Relaxed crystal structures

CaB2C6 (Fmm2), relaxed in HSE06:
{"group": "Fmm2", "cell": {"a": 5.13, "b": 8.891, "c": 8.987}, "sites": [["Ca", "4a", 0, 0, 0], ["B", "8c", 0, 0.2421, 0.3369], ["C", "8b", 0.25, 0.25, 0.0852], ["C", "8b", 0.25, 0.25, 0.4246], ["C", "8c", 0, 0.2479, 0.1654]]}

CaB2C6 (P6/mmm), relaxed in HSE06:
{"group": "P6/mmm", "cell": {"a": 5.172, "c": 4.456}, "sites": [["Ca", "1a", 0, 0, 0], ["B", "2d", "1/3", "2/3", 0.5], ["C", "6m", 0.1619, 0.3238, 0.5]]}

MgCN2 (R-3m), relaxed in HSE06:
{"group": "R-3m", "cell": {"a": 3.276, "c": 14.09}, "sites": [["Mg", "3a", 0, 0, 0], ["C", "3b", 0, 0, 0.5], ["N", "6c", 0, 0, 0.4135]]}

CuBC4N4 (P-43m), relaxed in HSE06:
{"group": "P-43m", "cell": {"a": 5.438}, "sites": [["Cu", "1a", 0, 0, 0], ["B", "1b", 0.5, 0.5, 0.5], ["C", "4e", 0.3318, 0.3318, 0.3318], ["N", "4e", 0.21, 0.21, 0.21]]}
